Relaxed structures from a DFT study of the etch step (*O)3Si(CH3) + HF(g) + H2O(g) → (*O)2SiF(CH3) + *OH + H2O(g) (HF breaking the Si-O back bond, with H2O as the proton's relay) on amorphous SiO2 with 4.1 Si-CH3 per nm²

They can include metastable forms, forms that only their symmetry keeps from distorting, and reference structures, such as a clean host or a free molecule. Many lattices were held, and may come from another functional. Learned potentials proposed many of the starting structures, and made any amorphous part.

A slab (6 C, 1 F, 25 H, 54 O and 29 Si atoms), relaxed in r2SCAN+rVV10 with the first 34 atoms held:
115
Lattice="12.0481 0 0 -0.1842 12.0409 0 0 0 27.5" pbc="T T F"
H 6.495 8.504 6
H 1.397 2.37 6.221
H 5.891 4.253 6.189
H 11.44 11.547 6.235
O 0.269 11.591 6.618
O 0.771 2.226 6.933
O 8.161 3.645 7.092
H 10.633 4.226 7.212
Si 6.606 3.958 7.436
Si 6.571 8.685 7.449
Si 0.771 0.764 7.654
O 7.192 10.182 7.743
H 2.94 4.14 7.884
Si 9.444 3.98 8.027
O 5.941 2.668 8.148
O 7.549 7.546 8.092
O 5.076 8.57 8.086
O 2.237 0.405 8.21
O 6.488 5.182 8.481
O 9.145 0.083 8.704
O 11.695 0.874 8.784
O 9.067 5.368 8.81
O 3.884 10.753 8.875
O 9.703 2.679 8.951
Si 7.654 6.183 8.968
Si 7.948 10.878 9
Si 3.326 0.06 9.347
Si 10.2 1.178 9.301
Si 4.285 9.267 9.312
O 8.806 9.659 9.647
O 2.968 8.441 9.835
O 6.863 11.426 10.101
O 5.329 9.28 10.562
O 2.308 11.819 10.685
Si 2.95 4.274 9.356
O 2.97 5.872 9.502
Si 5.345 2.514 9.633
O 4.478 1.149 9.661
O 4.319 3.701 10.008
O 1.713 3.603 10.197
O 7.38 6.464 10.537
O 6.649 2.647 10.564
Si 2.852 7.027 10.597
O 10.255 1.021 10.902
Si 9.281 9.552 11.201
O 1.441 6.804 11.364
O 10.833 9.915 11.394
O 4.149 7.042 11.586
Si 1.278 3.272 11.738
Si 7.153 11.56 11.72
O 11.719 3.055 11.801
O 8.995 8.082 11.799
Si 7.504 2.58 11.935
O 9.046 3.125 11.858
Si 4.987 8.408 11.918
Si 10.37 2.178 12.036
Si 7.714 7.111 11.976
O 8.436 10.638 12.044
Si 2.068 0.303 12.142
O 7.654 1.008 12.22
O 2.061 1.93 12.248
O 0.365 11.846 12.321
O 6.418 7.949 12.505
O 1.663 4.55 12.693
Si 11.653 10.465 12.672
Si 1.206 6.115 12.818
O 6.026 11.088 12.787
O 4.037 9.255 12.909
O 0.676 9.298 13.006
O 6.682 3.332 13.104
H 6.782 4.294 13.105
O 8.032 5.982 13.083
O 2.821 11.646 13.266
O 11.738 6.186 13.404
O 10.406 1.468 13.476
O 2.029 7.101 13.844
O 10.704 10.886 13.923
Si 3.471 10.337 13.981
H 10.206 4.024 14.239
Si 1.303 8.514 14.284
Si 6.2 10.999 14.432
H 6.96 8.679 14.513
Si 10.755 0.344 14.601
H 8.605 3.343 14.563
Si 8.553 5.795 14.65
H 8.324 9.78 14.703
C 9.304 4.126 14.845
H 1.093 0.977 14.88
Si 11.338 6.674 14.944
O 2.385 9.54 14.908
O 9.733 6.908 14.958
C 7.277 9.612 14.971
O 4.665 10.807 14.95
O 6.949 0.336 15.08
O 0.063 8.101 15.243
C 0.231 0.801 15.527
H 6.51 6.9 15.568
O 9.529 0.29 15.658
H 6.451 5.135 15.68
C 7.105 6.01 15.776
H 9.566 3.96 15.893
H 11.821 4.434 15.91
H 0.054 1.716 16.101
H 7.215 9.489 16.056
H 0.499 0.012 16.235
Si 8.056 0.599 16.24
C -0.084 5.474 16.201
H 0.988 5.64 16.343
F 7.939 2.144 16.598
H 7.435 6.056 16.818
H 11.478 5.629 17.168
H 8.001 10.699 17.759
C 7.591 11.709 17.803
H 6.526 11.642 18.04
H 8.269 0.189 18.628

A slab (6 C, 1 F, 25 H, 54 O and 29 Si atoms), relaxed in r2SCAN+rVV10 with the first 34 atoms held:
115
Lattice="12.0481 0 0 -0.1842 12.0409 0 0 0 27.5" pbc="T T F"
H 6.495 8.504 6
H 1.397 2.37 6.221
H 5.891 4.253 6.189
H 11.44 11.547 6.235
O 0.269 11.591 6.618
O 0.771 2.226 6.933
O 8.161 3.645 7.092
H 10.633 4.226 7.212
Si 6.606 3.958 7.436
Si 6.571 8.685 7.449
Si 0.771 0.764 7.654
O 7.192 10.182 7.743
H 2.94 4.14 7.884
Si 9.444 3.98 8.027
O 5.941 2.668 8.148
O 7.549 7.546 8.092
O 5.076 8.57 8.086
O 2.237 0.405 8.21
O 6.488 5.182 8.481
O 9.145 0.083 8.704
O 11.695 0.874 8.784
O 9.067 5.368 8.81
O 3.884 10.753 8.875
O 9.703 2.679 8.951
Si 7.654 6.183 8.968
Si 7.948 10.878 9
Si 3.326 0.06 9.347
Si 10.2 1.178 9.301
Si 4.285 9.267 9.312
O 8.806 9.659 9.647
O 2.968 8.441 9.835
O 6.863 11.426 10.101
O 5.329 9.28 10.562
O 2.308 11.819 10.685
Si 2.951 4.287 9.352
O 2.997 5.882 9.513
Si 5.342 2.516 9.643
O 4.481 1.146 9.66
O 4.311 3.698 10.006
O 1.702 3.629 10.184
O 7.344 6.456 10.531
Si 2.862 7.035 10.609
O 6.579 2.646 10.678
O 10.274 1.064 10.903
Si 9.247 9.496 11.205
O 1.441 6.806 11.357
O 10.773 9.938 11.419
O 4.146 7.066 11.613
Si 1.25 3.304 11.718
O 9.026 8.001 11.745
Si 7.14 11.513 11.706
O 11.686 3.135 11.766
O 9.004 3.146 11.91
Si 5.009 8.42 11.937
Si 10.365 2.224 12.036
Si 7.513 2.49 11.987
Si 7.715 7.076 11.977
Si 2.011 0.307 12.117
O 7.842 0.924 12.134
O 8.3 10.468 12.08
O 2.004 1.937 12.217
O 0.316 11.852 12.283
O 6.447 7.966 12.52
O 1.672 4.561 12.688
Si 11.599 10.489 12.689
O 5.917 11.252 12.737
Si 1.201 6.126 12.815
O 4.078 9.291 12.934
O 0.627 9.326 13.029
O 8.064 5.961 13.07
O 2.757 11.655 13.248
O 6.69 2.981 13.292
O 11.74 6.182 13.408
O 10.468 1.532 13.476
O 2.021 7.127 13.828
H 3.766 1.998 13.86
O 10.659 10.943 13.929
Si 3.44 10.365 13.971
Si 1.279 8.527 14.287
H 10.244 4.072 14.382
Si 6.077 11.317 14.389
Si 10.729 0.402 14.628
H 8.678 3.312 14.555
H 3.964 3.565 14.639
Si 8.527 5.797 14.644
Si 6.058 2.337 14.651
C 4.242 2.508 14.697
H 6.988 9.13 14.708
H 8.317 10.287 14.706
O 6.617 0.811 14.829
C 9.288 4.133 14.91
O 2.374 9.55 14.898
O 4.588 10.952 14.938
H 1.113 0.752 14.959
Si 11.336 6.661 14.952
O 9.736 6.884 14.965
C 7.295 10.124 15.045
O 0.058 8.091 15.255
H 8.597 0.64 15.378
H 6.191 5.673 15.408
C 0.213 0.771 15.579
H 3.837 2.091 15.624
O 9.492 0.433 15.673
C 7.094 6.191 15.739
H 6.889 7.265 15.745
F 6.671 3.125 15.886
H 11.837 4.421 15.926
H 0.142 1.758 16.044
H 9.472 3.969 15.976
H 7.288 10.138 16.139
C -0.063 5.465 16.202
H 1.011 5.635 16.328
H 0.344 0.035 16.378
H 7.295 5.881 16.769
H 11.514 5.629 17.176

A slab (6 C, 1 F, 25 H, 54 O and 29 Si atoms), relaxed in r2SCAN+rVV10 with the first 34 atoms held:
115
Lattice="12.0481 0 0 -0.1842 12.0409 0 0 0 27.5" pbc="T T F"
H 6.495 8.504 6
H 1.397 2.37 6.221
H 5.891 4.253 6.189
H 11.44 11.547 6.235
O 0.269 11.591 6.618
O 0.771 2.226 6.933
O 8.161 3.645 7.092
H 10.633 4.226 7.212
Si 6.606 3.958 7.436
Si 6.571 8.685 7.449
Si 0.771 0.764 7.654
O 7.192 10.182 7.743
H 2.94 4.14 7.884
Si 9.444 3.98 8.027
O 5.941 2.668 8.148
O 7.549 7.546 8.092
O 5.076 8.57 8.086
O 2.237 0.405 8.21
O 6.488 5.182 8.481
O 9.145 0.083 8.704
O 11.695 0.874 8.784
O 9.067 5.368 8.81
O 3.884 10.753 8.875
O 9.703 2.679 8.951
Si 7.654 6.183 8.968
Si 7.948 10.878 9
Si 3.326 0.06 9.347
Si 10.2 1.178 9.301
Si 4.285 9.267 9.312
O 8.806 9.659 9.647
O 2.968 8.441 9.835
O 6.863 11.426 10.101
O 5.329 9.28 10.562
O 2.308 11.819 10.685
Si 2.949 4.287 9.352
O 2.996 5.881 9.513
Si 5.341 2.516 9.643
O 4.481 1.146 9.66
O 4.309 3.698 10.006
O 1.701 3.628 10.184
O 7.344 6.458 10.531
Si 2.862 7.035 10.609
O 6.577 2.648 10.679
O 10.272 1.063 10.903
Si 9.249 9.497 11.204
O 1.442 6.807 11.359
O 10.776 9.936 11.417
O 4.147 7.065 11.612
Si 1.248 3.303 11.718
O 9.026 8.003 11.745
Si 7.14 11.513 11.706
O 11.685 3.133 11.768
O 9.003 3.146 11.912
Si 5.009 8.42 11.936
Si 10.363 2.222 12.037
Si 7.511 2.491 11.989
Si 7.716 7.078 11.977
Si 2.012 0.307 12.117
O 7.838 0.925 12.134
O 8.304 10.472 12.079
O 2.003 1.937 12.217
O 0.317 11.852 12.283
O 6.447 7.967 12.521
O 1.67 4.56 12.689
Si 11.601 10.487 12.687
O 5.919 11.246 12.737
Si 1.2 6.125 12.816
O 4.077 9.289 12.934
O 0.629 9.324 13.028
O 8.065 5.963 13.069
O 2.759 11.655 13.248
O 6.688 2.981 13.295
O 11.739 6.183 13.408
O 10.463 1.53 13.477
H 3.769 2.017 13.831
O 2.02 7.126 13.83
O 10.66 10.94 13.926
Si 3.44 10.364 13.971
Si 1.28 8.526 14.287
H 10.231 4.067 14.369
Si 6.079 11.313 14.388
Si 10.731 0.399 14.626
H 8.668 3.31 14.576
Si 8.524 5.799 14.644
Si 6.054 2.332 14.651
C 4.238 2.493 14.691
H 3.957 3.551 14.675
H 6.985 9.126 14.713
H 8.316 10.28 14.699
O 6.619 0.808 14.828
H 1.085 0.922 14.909
C 9.284 4.135 14.912
O 2.375 9.549 14.899
O 4.59 10.949 14.937
Si 11.335 6.662 14.952
O 9.735 6.885 14.967
C 7.296 10.12 15.044
O 0.058 8.092 15.255
H 8.602 0.629 15.383
H 6.181 5.696 15.39
C 0.223 0.774 15.564
H 3.828 2.038 15.597
O 9.499 0.424 15.676
C 7.089 6.194 15.737
H 6.9 7.269 15.761
F 6.658 3.122 15.889
H 11.819 4.423 15.935
H 9.486 3.981 15.976
H 7.296 10.14 16.138
H 0.09 1.683 16.157
C -0.066 5.467 16.203
H 1.011 5.624 16.316
H 0.278 11.999 16.252
H 7.279 5.864 16.762
H 11.523 5.644 17.18

A slab (6 C, 1 F, 25 H, 54 O and 29 Si atoms), relaxed in r2SCAN+rVV10 with the first 34 atoms held:
115
Lattice="12.0481 0 0 -0.1842 12.0409 0 0 0 27.5" pbc="T T F"
H 6.495 8.504 6
H 1.397 2.37 6.221
H 5.891 4.253 6.189
H 11.44 11.547 6.235
O 0.269 11.591 6.618
O 0.771 2.226 6.933
O 8.161 3.645 7.092
H 10.633 4.226 7.212
Si 6.606 3.958 7.436
Si 6.571 8.685 7.449
Si 0.771 0.764 7.654
O 7.192 10.182 7.743
H 2.94 4.14 7.884
Si 9.444 3.98 8.027
O 5.941 2.668 8.148
O 7.549 7.546 8.092
O 5.076 8.57 8.086
O 2.237 0.405 8.21
O 6.488 5.182 8.481
O 9.145 0.083 8.704
O 11.695 0.874 8.784
O 9.067 5.368 8.81
O 3.884 10.753 8.875
O 9.703 2.679 8.951
Si 7.654 6.183 8.968
Si 7.948 10.878 9
Si 3.326 0.06 9.347
Si 10.2 1.178 9.301
Si 4.285 9.267 9.312
O 8.806 9.659 9.647
O 2.968 8.441 9.835
O 6.863 11.426 10.101
O 5.329 9.28 10.562
O 2.308 11.819 10.685
Si 2.951 4.283 9.35
O 2.994 5.878 9.506
Si 5.343 2.515 9.643
O 4.48 1.147 9.66
O 4.311 3.697 10.007
O 1.702 3.619 10.175
O 7.341 6.463 10.528
Si 2.865 7.031 10.602
O 6.586 2.645 10.667
O 10.265 1.062 10.904
Si 9.234 9.504 11.21
O 1.444 6.801 11.35
O 10.76 9.94 11.432
O 4.152 7.055 11.602
Si 1.244 3.294 11.707
Si 7.126 11.526 11.711
O 11.681 3.132 11.753
O 9.015 8.011 11.753
O 9 3.151 11.913
Si 5.005 8.414 11.933
Si 10.356 2.227 12.032
Si 7.502 2.505 11.993
Si 7.709 7.077 11.977
Si 2.017 0.299 12.12
O 8.291 10.482 12.083
O 7.818 0.938 12.153
O 1.994 1.929 12.214
O 0.322 11.837 12.278
O 6.44 7.964 12.528
O 1.668 4.55 12.677
Si 11.612 10.472 12.689
O 5.893 11.259 12.729
Si 1.198 6.113 12.802
O 4.052 9.274 12.917
O 0.627 9.296 13.017
O 8.068 5.954 13.057
O 6.669 3.047 13.267
O 2.758 11.647 13.254
O 11.732 6.171 13.385
O 10.469 1.544 13.478
H 3.66 2.293 13.793
O 2.018 7.102 13.827
Si 3.43 10.342 13.968
O 10.709 10.941 13.957
Si 1.274 8.501 14.281
H 10.191 4.051 14.403
Si 6.026 11.399 14.381
Si 10.829 0.426 14.601
Si 5.964 2.458 14.617
C 4.165 2.774 14.631
H 8.632 3.289 14.625
H 3.964 3.848 14.563
Si 8.505 5.795 14.638
H 8.311 10.467 14.644
H 1.16 1.159 14.743
O 6.384 0.908 14.798
H 7.04 9.264 14.761
C 9.241 4.128 14.939
Si 11.332 6.633 14.934
O 2.358 9.532 14.894
O 4.58 10.895 14.943
O 9.734 6.862 14.963
C 7.317 10.282 15.047
O 0.051 8.065 15.247
C 0.367 0.871 15.437
H 6.148 5.775 15.351
H 3.72 2.398 15.557
O 9.591 0.491 15.655
C 7.063 6.266 15.692
H 6.901 7.346 15.656
F 6.59 3.221 15.863
H 11.84 4.381 15.868
H 0.74 0.041 16.046
H 9.441 3.999 16.007
H 0.19 1.718 16.106
H 7.338 10.327 16.141
C -0.053 5.42 16.161
H 9.197 11.749 16.166
H 1.023 5.585 16.271
H 7.224 5.982 16.736
H 11.54 5.568 17.144

A slab (6 C, 1 F, 25 H, 54 O and 29 Si atoms), relaxed in r2SCAN+rVV10 with the first 34 atoms held:
115
Lattice="12.0481 0 0 -0.1842 12.0409 0 0 0 27.5" pbc="T T F"
H 6.495 8.504 6
H 1.397 2.37 6.221
H 5.891 4.253 6.189
H 11.44 11.547 6.236
O 0.269 11.59 6.618
O 0.771 2.226 6.933
O 8.161 3.645 7.092
H 10.634 4.226 7.212
Si 6.606 3.958 7.436
Si 6.571 8.685 7.449
Si 0.771 0.764 7.654
O 7.192 10.182 7.744
H 2.94 4.14 7.884
Si 9.444 3.98 8.027
O 5.941 2.668 8.148
O 7.549 7.546 8.092
O 5.076 8.57 8.086
O 2.237 0.405 8.21
O 6.488 5.182 8.481
O 9.145 0.083 8.704
O 11.695 0.874 8.784
O 9.067 5.368 8.81
O 3.884 10.753 8.875
O 9.703 2.679 8.951
Si 7.654 6.183 8.968
Si 7.948 10.878 9
Si 3.326 0.06 9.346
Si 10.2 1.178 9.301
Si 4.285 9.267 9.312
O 8.806 9.659 9.647
O 2.968 8.441 9.835
O 6.863 11.426 10.101
O 5.329 9.28 10.562
O 2.308 11.819 10.685
Si 2.948 4.287 9.352
O 2.992 5.881 9.516
Si 5.341 2.517 9.643
O 4.481 1.146 9.661
O 4.308 3.698 10.006
O 1.699 3.627 10.183
O 7.346 6.457 10.531
Si 2.86 7.036 10.611
O 6.578 2.65 10.678
O 10.273 1.064 10.903
Si 9.249 9.498 11.204
O 1.441 6.809 11.363
O 10.776 9.937 11.42
O 4.146 7.066 11.613
Si 1.249 3.303 11.719
O 9.027 8.005 11.746
Si 7.141 11.515 11.706
O 11.686 3.135 11.769
O 9.003 3.149 11.911
Si 5.01 8.419 11.937
Si 10.363 2.224 12.037
Si 7.512 2.494 11.987
Si 7.717 7.077 11.977
Si 2.012 0.307 12.117
O 7.839 0.928 12.133
O 8.305 10.475 12.079
O 2.004 1.937 12.217
O 0.316 11.853 12.282
O 6.447 7.964 12.522
O 1.673 4.561 12.688
Si 11.602 10.489 12.689
O 5.919 11.251 12.737
Si 1.201 6.125 12.82
O 4.079 9.29 12.935
O 0.63 9.326 13.03
O 8.072 5.962 13.068
O 2.757 11.654 13.248
O 6.689 2.986 13.292
O 11.742 6.176 13.418
O 10.462 1.532 13.477
H 3.77 1.989 13.841
O 2.022 7.127 13.833
O 10.662 10.944 13.93
Si 3.441 10.364 13.972
Si 1.281 8.527 14.289
H 10.232 4.059 14.393
Si 6.078 11.321 14.388
Si 10.73 0.403 14.628
Si 6.051 2.341 14.648
H 8.661 3.313 14.571
H 3.952 3.557 14.62
Si 8.525 5.797 14.645
C 4.236 2.502 14.682
H 6.978 9.134 14.737
H 8.314 10.281 14.676
O 6.615 0.816 14.828
H 1.101 0.838 14.935
C 9.278 4.131 14.92
O 2.377 9.55 14.9
O 4.59 10.953 14.937
Si 11.337 6.662 14.961
O 9.736 6.881 14.973
C 7.3 10.132 15.045
O 0.059 8.094 15.256
H 8.6 0.636 15.382
H 6.17 5.72 15.363
C 0.216 0.781 15.573
H 3.825 2.084 15.605
O 9.496 0.429 15.676
C 7.084 6.196 15.728
H 6.913 7.274 15.768
F 6.653 3.133 15.886
H 9.46 3.971 15.987
H 11.756 4.439 16.016
H 0.112 1.738 16.091
H 7.323 10.17 16.137
C -0.061 5.483 16.224
H 0.397 0.011 16.328
H 1.028 5.588 16.273
H 7.255 5.845 16.749
H 11.593 5.732 17.213

A slab (6 C, 1 F, 25 H, 54 O and 29 Si atoms), relaxed in r2SCAN+rVV10 with the first 34 atoms held:
115
Lattice="12.0481 0 0 -0.1842 12.0409 0 0 0 27.5" pbc="T T F"
H 6.495 8.504 6
H 1.397 2.37 6.221
H 5.891 4.253 6.189
H 11.44 11.547 6.235
O 0.269 11.591 6.618
O 0.771 2.226 6.933
O 8.161 3.645 7.092
H 10.633 4.226 7.212
Si 6.606 3.958 7.436
Si 6.571 8.685 7.449
Si 0.771 0.764 7.654
O 7.192 10.182 7.743
H 2.94 4.14 7.884
Si 9.444 3.98 8.027
O 5.941 2.668 8.148
O 7.549 7.546 8.092
O 5.076 8.57 8.086
O 2.237 0.405 8.21
O 6.488 5.182 8.481
O 9.145 0.083 8.704
O 11.695 0.874 8.784
O 9.067 5.368 8.81
O 3.884 10.753 8.875
O 9.703 2.679 8.951
Si 7.654 6.183 8.968
Si 7.948 10.878 9
Si 3.326 0.06 9.347
Si 10.2 1.178 9.301
Si 4.285 9.267 9.312
O 8.806 9.659 9.647
O 2.968 8.441 9.835
O 6.863 11.426 10.101
O 5.329 9.28 10.562
O 2.308 11.819 10.685
Si 2.933 4.275 9.354
O 2.959 5.872 9.503
Si 5.334 2.52 9.631
O 4.477 1.15 9.661
O 4.301 3.7 10.01
O 1.697 3.6 10.194
O 7.381 6.464 10.532
O 6.6 2.677 10.613
Si 2.851 7.029 10.598
O 10.258 1.032 10.902
Si 9.287 9.551 11.197
O 1.44 6.803 11.364
O 10.836 9.934 11.391
O 4.152 7.037 11.582
Si 1.271 3.269 11.738
Si 7.16 11.553 11.718
O 11.715 3.055 11.817
O 9.017 8.076 11.773
O 9.036 3.128 11.898
Si 5.003 8.398 11.916
Si 10.363 2.176 12.049
Si 7.5 2.578 11.956
Si 7.741 7.1 11.972
Si 2.071 0.299 12.144
O 8.428 10.617 12.05
O 7.699 1.001 12.182
O 2.068 1.931 12.246
O 0.37 11.847 12.333
O 6.435 7.936 12.495
O 1.675 4.548 12.687
Si 11.655 10.464 12.677
Si 1.205 6.112 12.818
O 6.024 11.117 12.791
O 4.06 9.247 12.915
H 5.821 3.612 12.985
O 0.675 9.293 13.005
O 8.114 6 13.066
O 6.717 3.316 13.164
O 2.833 11.642 13.26
O 11.742 6.173 13.408
O 10.409 1.454 13.482
O 2.033 7.097 13.84
O 10.711 10.88 13.933
Si 3.481 10.33 13.979
H 10.221 3.991 14.254
Si 1.303 8.507 14.283
Si 6.204 11.003 14.434
H 6.971 8.683 14.474
Si 10.763 0.337 14.611
H 8.62 3.304 14.581
Si 8.557 5.758 14.631
H 8.326 9.784 14.721
H 1.083 1.03 14.859
C 9.313 4.095 14.851
O 2.389 9.535 14.9
Si 11.348 6.651 14.955
O 9.746 6.858 15.003
C 7.273 9.606 14.96
O 4.667 10.814 14.951
O 6.96 0.335 15.089
O 0.067 8.087 15.243
C 0.245 0.803 15.523
H 6.525 6.893 15.52
H 6.43 5.13 15.627
O 9.541 0.285 15.673
C 7.098 5.99 15.738
H 9.573 3.949 15.903
H 11.824 4.419 15.943
H 7.186 9.458 16.04
H 0.055 1.691 16.133
C -0.021 5.46 16.193
H 0.374 12.039 16.194
Si 8.066 0.589 16.254
H 1.064 5.59 16.254
F 7.946 2.129 16.631
H 7.413 6.032 16.785
H 11.616 5.659 17.187
H 7.978 10.665 17.742
C 7.598 11.686 17.807
H 6.535 11.646 18.059
H 8.303 0.14 18.631
